Relaxed point defects in GeAs2SIn4 (I-4)

Each is one defect in a periodic cell, named by the atoms that it adds and removes. Nearby atoms may have rearranged, and its site needn't be the most stable one. Unless it was free, the lattice is the bulk crystal's, which may come from another functional.

S in place of one In atom (As12Ge6In23S7, charge -1), loosely relaxed in r2SCAN+rVV10:
48
Lattice="3.047 -9.1409 -5.9882 3.047 9.1409 -5.9882 9.1409 -3.047 5.9882" pbc="T T T"
S 9.188 -0.105 -9.032
As 6.14 -3.057 -8.936
As 5.679 3.067 -8.838
In 7.785 -1.569 -7.486
In 4.664 -4.683 -7.407
In 4.417 1.37 -7.238
As 6.062 -6.435 -6.118
As 6.142 -0.117 -5.973
Ge 9.101 -3.157 -5.941
As 12.122 0.013 -5.949
Ge 3.011 3.075 -5.918
Ge 3.049 -8.795 -5.735
In 7.525 -4.79 -4.691
In 7.725 1.502 -4.622
S 3.927 -7.01 -4.489
In 4.514 -1.646 -4.546
In 10.606 -1.594 -4.528
In 4.583 4.602 -4.544
In 13.831 -4.478 -4.428
As 9.142 -6.186 -3.09
S 6.083 -3.172 -3.056
S 6.28 3.128 -3.129
As 3.138 0.035 -3.034
As 9.181 0.006 -2.985
S 12.141 -3.102 -2.94
In 7.575 -7.711 -1.586
In 4.802 1.608 -1.62
In 4.522 -4.656 -1.504
In 10.668 -4.739 -1.484
In 7.632 -1.597 -1.506
In 10.753 1.553 -1.479
In 10.667 -10.611 -1.436
In 7.675 4.646 -1.45
In 1.654 -1.162 -1.207
Ge 6.138 -6.131 -0.122
Ge 6.156 -0.022 -0.12
Ge 12.199 -6.233 -0.033
As 9.188 -3.118 -0.031
As 3.096 -3.005 -0.014
As 9.272 3.126 0.007
In 7.672 1.494 1.347
In 7.571 -4.6 1.425
In 10.521 -7.471 1.518
In 10.654 -1.519 1.479
In 4.665 -1.446 1.467
As 6.159 -3.009 2.978
S 9.131 0.002 2.985
S 9.139 -5.863 3.116

S in place of one In atom (As12Ge6In23S7, charge -3), loosely relaxed in r2SCAN+rVV10:
48
Lattice="3.047 -9.1409 -5.9882 3.047 9.1409 -5.9882 9.1409 -3.047 5.9882" pbc="T T T"
As 6.073 -2.968 -9.19
S 9.155 -0.121 -8.974
As 5.626 3.252 -8.621
In 4.591 -4.556 -7.656
In 7.71 -1.71 -7.545
In 4.391 1.259 -7.383
As 6.026 -6.333 -6.349
Ge 9.044 -3.267 -5.974
As 6.097 -0.201 -6.023
As 12.147 -0.192 -5.999
Ge 4.12 -8 -5.486
In 14.194 -4.02 -4.874
In 7.429 -4.833 -4.641
In 4.449 -1.699 -4.577
In 7.632 1.458 -4.644
In 4.587 4.558 -4.598
In 10.539 -1.685 -4.537
S 4.366 -6.188 -3.984
As 9.077 -6.223 -3.077
S 6.186 3.019 -3.098
S 12.078 -3.179 -3.015
S 6.066 -3.139 -3.026
As 2.99 -0.143 -3.019
As 9.099 -0.057 -3.018
S 12.066 3.066 -3.014
In 4.688 1.377 -1.679
In 7.593 -7.785 -1.517
In 10.618 -4.724 -1.487
In 7.575 -1.592 -1.477
In 10.653 1.468 -1.477
In 7.697 4.537 -1.431
In 4.529 -4.551 -1.345
In 11.07 -10.819 -1.176
In 1.196 -1.245 -1.181
Ge 12.132 -6.298 -0.071
Ge 6.114 -6.179 -0.098
As 9.116 -3.139 -0.005
Ge 12.179 -0.054 -0.014
Ge 6.111 -0.037 -0.035
As 3.058 -2.918 0.054
As 9.352 3.148 0.055
In 7.677 1.546 1.305
In 10.458 -7.616 1.454
In 7.481 -4.619 1.468
In 10.68 -1.555 1.457
In 4.672 -1.506 1.584
S 9.106 -0.002 2.882
As 6.238 -3.002 3.133

S in place of one In atom (As12Ge6In23S7, charge -5), loosely relaxed in r2SCAN+rVV10:
48
Lattice="3.047 -9.1409 -5.9882 3.047 9.1409 -5.9882 9.1409 -3.047 5.9882" pbc="T T T"
S 8.058 -0.084 -9.9
As 5.966 -3.098 -9.093
In 7.579 -1.45 -7.692
S 10.071 -0.618 -7.677
In 4.6 1.655 -7.712
In 4.569 -4.578 -7.445
As 6.067 0.086 -6.122
Ge 8.825 -3.159 -6.047
As 5.693 -6.372 -5.899
Ge 3.404 -8.773 -5.56
In 10.486 -1.446 -4.905
In 7.412 -4.803 -4.661
In 13.796 -4.44 -4.711
In 4.51 -1.436 -4.652
In 4.495 4.621 -4.695
In 7.626 1.625 -4.648
As 3.341 -6.343 -3.303
S 6.027 -3.025 -3.097
S 12.132 -3.021 -3.119
As 9.043 0.014 -3.09
S 5.997 3.071 -3.13
As 9.131 -6.082 -3.033
As 2.98 0.02 -3.026
In 4.53 -4.688 -1.613
In 10.607 1.545 -1.555
In 7.488 4.721 -1.566
In 10.678 -4.508 -1.547
In 7.443 -1.445 -1.486
In 4.445 1.627 -1.457
In 10.882 -10.617 -1.359
In 1.423 -1.374 -1.271
In 7.888 -7.509 -1.172
Ge 12.179 0.004 -0.182
Ge 12.147 -6.055 -0.062
As 3.123 -3.055 -0.092
As 9.058 -3.012 -0.067
As 9.086 3.155 -0.129
Ge 6.152 -5.972 -0.032
Ge 5.894 0.014 0.01
As 9.431 -9.018 0.313
In 10.691 -1.476 1.34
In 7.558 1.55 1.313
In 7.517 -4.472 1.557
In 4.282 -1.327 1.667
In 10.934 -7.49 1.766
S 9.173 0.127 2.802
S 9.124 -5.962 3.047
As 6.097 -2.878 3.045

S in place of one In atom (As12Ge6In23S7, charge -2, atomic moments summing to 0.6 μB), loosely relaxed in r2SCAN+rVV10:
48
Lattice="3.047 -9.1409 -5.9882 3.047 9.1409 -5.9882 9.1409 -3.047 5.9882" pbc="T T T"
As 6.043 -2.979 -9.146
S 9.14 -0.076 -8.986
As 5.606 3.258 -8.62
In 4.564 -4.594 -7.631
In 7.699 -1.698 -7.545
In 4.388 1.259 -7.356
As 6.091 -6.321 -6.333
Ge 9.057 -3.233 -5.977
As 6.102 -0.194 -6.016
As 12.238 -0.228 -6.014
Ge 4.387 -8.055 -5.336
In 14.092 -4.044 -4.783
In 7.467 -4.799 -4.626
In 4.468 -1.717 -4.596
In 10.571 -1.659 -4.554
In 7.628 1.46 -4.631
In 4.54 4.568 -4.576
S 4.266 -6.121 -4.105
As 9.092 -6.221 -3.074
As 3.029 -0.105 -3.078
S 6.168 3.034 -3.108
S 6.046 -3.16 -3.021
S 12.069 -3.16 -2.993
As 9.109 -0.057 -3.028
S 12.044 3.094 -3.01
As 9.235 6.126 -2.865
In 4.723 1.371 -1.686
In 7.631 -7.78 -1.503
In 10.618 -4.726 -1.48
In 7.587 -1.609 -1.494
In 10.637 1.474 -1.471
In 1.218 -1.222 -1.372
In 7.671 4.521 -1.426
In 4.477 -4.528 -1.331
In 11.151 -11.028 -1.18
Ge 12.128 -6.296 -0.07
Ge 6.09 -6.176 -0.101
As 9.11 -3.147 -0.008
Ge 6.131 -0.052 -0.046
Ge 12.175 -0.037 -0.027
As 2.976 -2.865 0.061
As 9.327 3.134 0.065
In 7.68 1.515 1.333
In 10.658 -1.535 1.425
In 10.451 -7.588 1.46
In 7.446 -4.598 1.455
In 4.654 -1.474 1.57
S 9.103 -0.059 2.923

S in place of one Ge atom (As12Ge5In24S7, charge -2), loosely relaxed in r2SCAN+rVV10:
48
Lattice="3.047 -9.1409 -5.9882 3.047 9.1409 -5.9882 9.1409 -3.047 5.9882" pbc="T T T"
As 6.087 -2.907 -9.093
As 6.321 2.717 -9.078
S 9.16 -0.006 -8.752
In 4.631 -4.419 -7.476
In 7.639 -1.631 -7.372
In 4.578 1.549 -7.445
As 5.89 -6.16 -5.952
Ge 3.084 3.063 -5.979
Ge 9.058 -3.163 -5.861
As 12.281 -0.182 -5.873
As 6.102 -0.023 -5.936
Ge 9.277 3.108 -5.78
In 4.496 -8.378 -4.872
In 14.038 -3.938 -4.694
In 7.505 -4.687 -4.47
In 4.525 -1.558 -4.516
In 7.677 1.52 -4.498
In 4.526 4.588 -4.483
In 10.574 -1.643 -4.413
As 8.74 6.199 -3.217
As 3.105 0.105 -3.003
S 6.116 3.098 -3.002
As 9.105 -6.145 -2.912
S 6.045 -3.08 -2.925
As 9.134 -0.01 -2.893
S 12.09 -3.05 -2.841
In 10.38 -10.573 -1.847
In 1.624 -1.463 -1.525
In 4.616 -4.795 -1.443
In 10.592 -4.578 -1.355
In 7.514 -1.497 -1.372
In 10.732 1.559 -1.422
In 4.579 1.668 -1.424
In 7.597 4.634 -1.404
In 7.666 -7.659 -1.241
As 3.013 -3.105 -0.09
Ge 12.155 -6.118 0.014
Ge 6.07 0.139 0.026
As 9.324 3.256 0.046
As 9.052 -3.046 0.121
In 4.306 -1.273 1.323
In 10.675 -1.47 1.435
In 7.668 1.689 1.392
In 10.921 -7.834 1.505
In 7.676 -4.514 1.83
S 9.344 -6.366 2.92
S 9.121 0.065 2.97
S 8.438 -3.682 4.348

S in place of one Ge atom (As12Ge5In24S7, charge -4), loosely relaxed in r2SCAN+rVV10:
48
Lattice="3.047 -9.1409 -5.9882 3.047 9.1409 -5.9882 9.1409 -3.047 5.9882" pbc="T T T"
As 6.177 -2.875 -9.146
S 9.111 -0.012 -8.88
In 4.681 -4.4 -7.627
In 4.571 1.619 -7.538
In 7.626 -1.547 -7.387
Ge 3.099 3.169 -6.081
As 5.899 -6.099 -5.993
As 12.206 -0.343 -6.014
As 6.026 0.031 -5.943
Ge 9.207 3.045 -5.852
Ge 9.05 -3.023 -5.82
In 4.323 -8.32 -5.145
In 13.949 -3.958 -4.613
In 4.434 -1.557 -4.558
In 7.503 -4.628 -4.516
In 4.594 4.582 -4.518
In 7.61 1.551 -4.447
In 10.51 -1.446 -4.34
As 3.258 -6.423 -3.23
S 6.025 -3.028 -2.954
As 2.995 0.117 -3.037
As 8.975 -6.121 -2.865
S 6.098 3.131 -2.933
S 11.965 -2.964 -2.797
As 9.11 0.155 -2.766
In 4.609 -4.82 -1.552
In 1.634 -1.56 -1.502
In 4.522 1.634 -1.423
In 11.284 -10.8 -1.302
In 7.594 -7.778 -1.251
In 10.554 -4.592 -1.349
In 7.51 -1.449 -1.341
In 10.771 1.886 -1.338
S 11.389 4.702 -1.326
In 7.63 4.768 -1.348
Ge 12.173 -6.178 -0.09
As 3.149 -3.131 -0.068
As 9.028 -3.045 0.134
Ge 5.962 0.083 0.053
As 9.101 3.255 0.214
In 10.826 -7.95 1.274
In 10.673 -1.37 1.328
In 4.508 -1.468 1.546
In 7.487 1.664 1.45
In 7.612 -4.612 1.776
S 9.454 -6.414 2.707
S 9.239 0.236 2.781
As 6.091 -2.86 3.084

S in place of one Ge atom (As12Ge5In24S7, charge -1, atomic moments summing to 0.6 μB), relaxed in r2SCAN+rVV10:
48
Lattice="3.047 -9.1409 -5.9882 3.047 9.1409 -5.9882 9.1409 -3.047 5.9882" pbc="T T T"
As 6.109 -2.98 -9.027
As 6.215 2.946 -8.917
S 9.13 0.033 -8.826
In 4.604 -4.526 -7.459
In 7.672 -1.615 -7.386
In 4.536 1.565 -7.406
As 6.124 -0.004 -5.98
Ge 3.055 3.082 -5.955
As 5.849 -6.298 -5.937
Ge 9.033 -3.183 -5.862
As 12.248 -0.171 -5.899
Ge 9.253 3.126 -5.79
In 14.158 -4.084 -4.673
In 4.579 -1.574 -4.57
In 4.219 -8.105 -4.533
In 7.464 -4.737 -4.496
In 7.669 1.531 -4.503
In 4.545 4.579 -4.483
In 10.587 -1.67 -4.431
As 8.78 6.188 -3.165
As 3.109 0.048 -3.065
S 12.314 2.774 -3.117
S 6.097 3.069 -2.987
As 9.121 -6.133 -2.939
S 6.062 -3.072 -2.948
S 12.203 -3.052 -2.929
As 9.147 -0.019 -2.929
In 10.431 -10.587 -1.803
In 1.616 -1.638 -1.76
In 10.658 -4.575 -1.426
In 7.563 -1.52 -1.401
In 10.693 1.543 -1.415
In 4.564 1.573 -1.438
In 7.581 4.614 -1.395
In 7.648 -7.617 -1.282
In 4.624 -4.62 -1.343
Ge 12.185 -6.12 -0.024
As 2.976 -2.971 -0.015
Ge 6.131 0.12 -0.004
As 9.094 -3.077 0.081
As 9.338 3.27 0.057
In 10.871 -7.789 1.439
In 10.666 -1.483 1.426
In 4.411 -1.247 1.374
In 7.68 1.689 1.388
In 7.662 -4.497 1.795
S 9.112 0.038 2.958
S 8.51 -3.678 4.485

S in place of one Ge atom (As12Ge5In24S7, charge -3, atomic moments summing to 0.6 μB), loosely relaxed in r2SCAN+rVV10:
48
Lattice="3.047 -9.1409 -5.9882 3.047 9.1409 -5.9882 9.1409 -3.047 5.9882" pbc="T T T"
As 6.212 -3.051 -8.993
S 9.043 0.035 -8.963
In 4.646 -4.572 -7.508
In 4.546 1.617 -7.491
In 7.694 -1.551 -7.399
As 12.133 -0.228 -6.078
As 6.065 0.02 -5.995
As 5.92 -6.258 -5.91
Ge 9.094 -3.073 -5.86
Ge 9.124 3.075 -5.922
In 3.965 -7.942 -4.82
In 4.492 -1.568 -4.598
In 7.533 -4.666 -4.55
In 14.217 -4.143 -4.487
In 7.607 1.547 -4.476
In 4.607 4.535 -4.517
In 10.56 -1.492 -4.403
As 3.058 -6.099 -3.084
S 6.056 -3.036 -2.997
As 3.022 0.042 -3.048
As 9.049 -6.129 -2.934
S 12.135 -2.977 -2.936
As 9.109 0.087 -2.854
S 6.112 3.078 -2.927
In 1.591 -1.732 -1.724
In 4.568 -4.623 -1.482
In 10.663 -4.585 -1.48
In 7.525 -7.685 -1.37
In 7.557 -1.498 -1.391
In 4.551 1.542 -1.413
In 7.685 4.705 -1.365
In 10.666 1.731 -1.349
In 11.272 -10.688 -1.188
S 11.487 4.899 -1.122
Ge 12.179 -6.165 -0.097
As 9.098 -3.091 0.036
As 3.08 -3.003 0.007
Ge 6.043 0.026 0.035
Ge 12.205 0.082 -0.05
As 9.214 3.256 0.229
In 10.657 -7.786 1.253
In 10.675 -1.444 1.351
In 7.568 1.623 1.407
In 7.517 -4.535 1.623
In 4.563 -1.423 1.593
S 9.198 -6.32 2.734
S 9.224 0.12 2.833
As 6.157 -2.842 3.129

S in place of one As atom (As11Ge6In24S7, charge -1), relaxed in r2SCAN+rVV10:
48
Lattice="3.047 -9.1409 -5.9882 3.047 9.1409 -5.9882 9.1409 -3.047 5.9882" pbc="T T T"
As 6.066 -3.026 -9.014
S 9.313 -0.241 -8.937
S 5.575 3.35 -8.789
In 4.544 -4.575 -7.491
In 7.665 -1.609 -7.464
In 4.371 1.534 -7.361
As 6.102 0.023 -6.075
As 5.998 -6.178 -6.049
Ge 9.114 -3.096 -5.955
As 12.181 -0.016 -5.944
Ge 3.295 -8.809 -5.658
In 7.551 -4.635 -4.62
In 13.821 -4.429 -4.617
In 4.516 -1.519 -4.607
In 7.635 1.552 -4.562
In 10.605 -1.552 -4.531
In 4.555 4.577 -4.53
In 4.751 -7.262 -3.844
S 6.029 -3.066 -3.065
As 9.087 -6.132 -3.035
S 12.151 -3.05 -2.994
As 3.021 -0.022 -3.016
As 9.118 0.006 -3.008
S 6.126 3.062 -3.03
S 12.128 3.142 -2.914
In 7.585 -7.685 -1.483
In 4.519 -4.652 -1.531
In 10.636 -4.634 -1.49
In 7.554 -1.515 -1.488
In 4.557 1.533 -1.514
In 10.649 1.525 -1.457
In 7.611 4.607 -1.454
In 10.79 -10.716 -1.325
In 1.479 -1.335 -1.281
Ge 6.076 -6.12 -0.068
Ge 6.056 0.009 -0.056
Ge 12.167 -6.126 -0.034
As 3.062 -3.052 -0.018
As 9.107 -3.069 -0.032
As 9.162 3.089 0.025
Ge 12.092 0.042 0.084
In 7.576 1.506 1.41
In 10.502 -7.433 1.458
In 7.549 -4.598 1.451
In 4.696 -1.589 1.454
In 10.614 -1.523 1.484
S 9.08 0.002 2.981
As 6.185 -3.047 3.059

S in place of one As atom (As11Ge6In24S7, charge -3), loosely relaxed in r2SCAN+rVV10:
48
Lattice="3.047 -9.1409 -5.9882 3.047 9.1409 -5.9882 9.1409 -3.047 5.9882" pbc="T T T"
As 6.073 -3.21 -9.183
In 7.665 -1.685 -7.776
In 4.46 1.623 -7.794
In 4.529 -4.399 -7.37
S 5.926 -0.158 -6.928
Ge 9.069 -2.901 -5.96
Ge 3.059 2.849 -5.987
As 6.086 -6 -5.921
Ge 3.353 -2.636 -5.825
Ge 8.828 2.578 -5.709
In 4.533 -7.619 -4.567
In 10.681 -1.372 -4.619
In 4.611 4.397 -4.624
In 13.716 -4.546 -4.54
In 7.672 -4.479 -4.435
In 5.058 -1.094 -4.356
In 7.062 1.032 -4.325
S 12.072 -3.037 -3.172
S 6.126 -9.188 -3.133
As 3.088 -5.976 -3.1
As 9.207 -0.013 -2.957
As 9.121 6.069 -2.998
As 9.114 -6.062 -2.882
As 2.976 0.011 -2.943
S 12.187 2.996 -2.942
S 6.024 3.125 -2.862
S 6.14 -3.166 -2.817
In 10.707 -10.673 -1.512
In 7.491 -7.602 -1.407
In 10.745 -4.535 -1.395
In 1.514 -1.552 -1.421
In 7.71 -1.571 -1.42
In 10.714 1.442 -1.37
In 4.489 1.544 -1.4
In 7.526 4.68 -1.386
In 4.701 -4.801 -1.334
Ge 6.148 0.033 -0.078
As 9.277 -9.022 -0.045
As 3.102 -3.131 -0.029
As 9.105 3.059 -0.007
Ge 12.175 6.08 -0.019
As 9.034 -3.201 0.145
In 10.844 -7.344 1.358
In 4.672 -1.527 1.362
In 7.397 -4.848 1.49
In 10.576 -1.564 1.54
In 7.531 1.562 1.497
S 9.134 0.109 3.015

As in place of one Ge atom (As33Ge15In64S16, charge +1), relaxed in r2SCAN+rVV10:
128
Lattice="0 -12.1879 -11.9763 -12.1879 0 -11.9763 12.1879 0 -11.9763" pbc="T T T"
In -1.545 -10.64 -31.367
As 0.005 -12.18 -29.928
Ge 3.05 -9.135 -29.929
In -4.548 -10.639 -28.483
In 1.548 -10.631 -28.476
In -1.535 -7.637 -28.484
As -3.043 -12.18 -26.946
As 3.05 -12.184 -26.947
S -6.09 -9.137 -26.943
S 0.006 -9.133 -26.94
In -7.578 -10.69 -25.408
In -1.498 -10.684 -25.405
In 4.587 -10.681 -25.41
In -4.581 -7.586 -25.405
In 1.514 -7.59 -25.404
In -1.488 -4.602 -25.409
As -3.043 -9.135 -23.957
As 3.049 -9.139 -23.952
Ge -6.081 -12.182 -23.948
Ge 0.001 -12.185 -23.949
Ge 6.081 -12.185 -23.949
As 9.14 -9.139 -23.931
Ge 0.003 -6.101 -23.947
Ge 6.093 -6.089 -23.943
As 3.047 -3.039 -23.928
In -4.585 -10.676 -22.498
In 1.504 -10.687 -22.5
In 7.58 -10.694 -22.493
In -10.666 -10.625 -22.467
In -7.591 -7.588 -22.494
In -1.505 -7.595 -22.496
In 4.59 -7.595 -22.497
In -4.582 -4.586 -22.496
In 1.499 -4.606 -22.493
In -1.515 -1.547 -22.461
S -9.162 -12.173 -20.977
S -3.047 -12.184 -20.963
S 3.053 -12.187 -20.962
As -6.088 -9.133 -20.96
As 0.004 -9.136 -20.965
As 6.095 -9.138 -20.955
S -3.04 -6.087 -20.957
S 3.051 -6.09 -20.955
S -3.017 0 -20.976
As 12.17 -9.139 -20.948
As 0.028 -3.035 -20.943
In -7.632 -10.623 -19.416
In -1.544 -10.632 -19.431
In 4.549 -10.639 -19.417
In -10.629 -7.632 -19.415
In -4.546 -7.632 -19.415
In 1.543 -7.64 -19.421
In 7.638 -7.635 -19.419
In -7.628 -4.538 -19.416
In -1.546 -4.54 -19.409
In 4.557 -4.54 -19.416
In -4.547 -1.549 -19.416
In 1.56 -1.53 -19.391
As -6.092 -12.184 -17.967
As 0 -12.186 -17.987
As 6.096 -12.181 -17.966
Ge -3.041 -9.139 -17.965
Ge 3.05 -9.133 -17.961
Ge 9.136 -9.129 -17.954
As -6.089 -6.086 -17.965
As 0.004 -6.091 -17.965
As 6.095 -6.09 -17.964
Ge 9.136 -3.052 -17.966
Ge -3.041 -3.036 -17.953
Ge 3.058 -3.047 -17.951
In -4.55 -10.63 -16.515
In 1.529 -10.635 -16.534
In -7.63 -7.631 -16.509
In -1.546 -7.638 -16.51
In 4.552 -7.638 -16.508
In -10.635 -4.543 -16.514
In -4.55 -4.542 -16.51
In 1.542 -4.542 -16.507
In 7.638 -4.547 -16.507
In -7.634 -1.549 -16.514
In -1.538 -1.542 -16.499
In 4.556 -1.541 -16.503
As 3.045 -12.161 -14.984
S -6.088 -9.138 -14.967
As -9.139 -6.087 -14.971
As -3.043 -6.089 -14.973
As 3.048 -6.092 -14.974
As 9.148 -6.087 -14.973
S -12.174 -3.019 -14.951
S -6.092 -3.041 -14.966
S 0.004 -3.045 -14.965
S 6.1 -3.046 -14.965
S -0.005 -9.165 -14.948
In -1.562 -10.664 -13.461
In -10.625 -1.516 -13.46
In -4.588 -7.583 -13.435
In 1.497 -7.575 -13.431
In -7.597 -4.588 -13.434
In -1.507 -4.584 -13.432
In 4.589 -4.591 -13.429
In -4.581 -1.493 -13.432
In 1.506 -1.491 -13.428
In 7.585 -1.487 -13.429
As 0.003 -12.182 -11.979
As 3.046 -9.14 -11.997
Ge -0.001 -6.079 -11.974
Ge 6.1 -6.086 -11.977
As -3.047 -3.042 -11.977
As 3.046 -3.044 -11.981
As 9.154 -3.033 -11.997
In -1.497 -7.575 -10.522
In -4.589 -4.586 -10.522
In 1.509 -4.588 -10.521
In -7.582 -1.483 -10.516
In -1.503 -1.496 -10.525
In 4.587 -1.505 -10.523
S -3.045 -6.092 -8.983
S 3.054 -6.089 -8.983
As -6.092 -3.04 -8.981
As 0.001 -3.044 -8.99
As 6.101 -3.041 -8.987
In 1.549 -1.546 -7.457
In -1.538 -4.54 -7.448
In -4.545 -1.538 -7.444
As 0.001 -6.088 -5.992
Ge 3.048 -3.039 -5.99
In -1.531 -1.552 -4.562
As -3.04 -0.02 -3.01

S in place of one As atom (As31Ge16In64S17, charge +1), relaxed in r2SCAN+rVV10:
128
Lattice="0 -12.1879 -11.9763 -12.1879 0 -11.9763 12.1879 0 -11.9763" pbc="T T T"
S -3.021 -12.18 -32.92
In -1.556 -10.597 -31.4
S 0.005 -12.182 -29.948
Ge -3.051 -9.147 -29.887
In -4.573 -10.658 -28.47
In 1.584 -10.631 -28.471
In -1.534 -7.627 -28.471
S 0.01 -9.162 -26.954
As -3.028 -12.167 -26.933
S -6.093 -9.142 -26.941
As -3.046 -6.091 -26.941
In -7.601 -10.691 -25.407
In -1.489 -10.677 -25.374
In 4.591 -10.671 -25.398
In -4.589 -7.589 -25.401
In 1.511 -7.585 -25.398
In -1.499 -4.589 -25.407
As -9.138 -9.14 -23.952
Ge -6.089 -12.181 -23.949
Ge 0.003 -12.182 -23.921
As -3.048 -9.133 -23.946
As 3.047 -9.132 -23.943
Ge -6.095 -6.094 -23.944
Ge -0.003 -6.087 -23.942
In -10.679 -10.703 -22.521
In -4.584 -10.689 -22.491
In 1.513 -10.682 -22.481
In 7.598 -10.681 -22.501
In -7.597 -7.595 -22.494
In -1.499 -7.594 -22.491
In 4.594 -7.584 -22.491
In -4.589 -4.594 -22.495
In 1.515 -4.587 -22.499
In -1.508 -1.488 -22.523
As -12.165 -9.159 -20.962
As -6.088 -9.137 -20.959
As 0.004 -9.136 -20.954
As 6.096 -9.142 -20.957
S -9.136 -6.096 -20.95
S -3.041 -6.09 -20.952
As -0.012 -3.027 -20.967
S -3.044 -12.186 -20.948
S 3.05 -6.082 -20.949
S 9.145 -6.103 -20.947
S 3.032 -0.006 -20.941
In -7.614 -10.649 -19.423
In -1.536 -10.637 -19.412
In 4.551 -10.633 -19.413
In 7.641 -7.652 -19.417
In -10.654 -7.622 -19.424
In -4.548 -7.638 -19.411
In 1.554 -7.643 -19.419
In -1.52 -4.562 -19.427
In -7.631 -4.543 -19.41
In 4.545 -4.526 -19.412
In 1.561 -1.581 -19.427
In -4.563 -1.532 -19.427
As -6.081 -12.185 -17.96
Ge -9.141 -9.142 -18
Ge -3.042 -9.137 -17.961
Ge 3.047 -9.14 -17.953
As -6.088 -6.09 -17.953
As 0.008 -6.098 -17.964
As 6.092 -6.091 -17.965
Ge -9.143 -3.049 -17.962
Ge -3.03 -3.037 -18.007
Ge 9.143 -3.047 -17.954
Ge 3.044 -3.034 -17.906
In -4.541 -10.631 -16.505
In 1.543 -10.643 -16.509
In -7.642 -7.647 -16.501
In -1.543 -7.64 -16.507
In 4.548 -7.638 -16.507
In 1.532 -4.56 -16.493
In -10.641 -4.549 -16.51
In -4.529 -4.533 -16.507
In 7.639 -4.547 -16.508
In -7.642 -1.557 -16.504
In -1.576 -1.553 -16.49
In 4.574 -1.528 -16.492
As -3.043 -12.185 -14.974
S -6.091 -9.137 -14.965
S 0.004 -9.137 -14.971
As -9.138 -6.094 -14.97
As -3.038 -6.086 -14.969
As 3.049 -6.092 -14.962
S -12.184 -3.052 -14.973
S -6.08 -3.045 -14.97
S -0.002 -3.022 -14.974
S 6.098 -3.044 -14.965
As 3.035 -0.013 -14.956
In -1.502 -10.68 -13.44
In -4.584 -7.582 -13.424
In 1.504 -7.594 -13.426
In -7.588 -4.595 -13.43
In -1.503 -4.595 -13.417
In 4.594 -4.592 -13.425
In -10.678 -1.504 -13.44
In -4.581 -1.505 -13.42
In 1.499 -1.499 -13.394
In 7.605 -1.49 -13.429
As -3.043 -9.14 -11.979
Ge -6.09 -6.09 -11.966
Ge 0.007 -6.097 -11.961
As -9.135 -3.044 -11.983
As -3.043 -3.047 -11.964
As 3.052 -3.049 -11.969
As 9.138 -3.048 -11.978
Ge 6.092 -0.001 -11.972
In -1.507 -7.6 -10.516
In -4.59 -4.596 -10.51
In 1.506 -4.592 -10.512
In -7.591 -1.505 -10.525
In -1.505 -1.5 -10.507
In 4.59 -1.496 -10.514
As -6.093 -3.041 -8.976
As 0.003 -3.047 -8.978
As 6.097 -3.046 -8.983
S 3.053 0.001 -8.972
In -1.545 -4.539 -7.441
In -4.542 -1.549 -7.438
In 1.544 -1.545 -7.438
As -0.004 -6.09 -5.988
As 0.002 0.001 -5.988
As 6.086 -0.004 -5.985
In -1.539 -1.545 -4.532
As 3.05 -0.001 -2.998
Ge 0.001 -0.002 -0.02
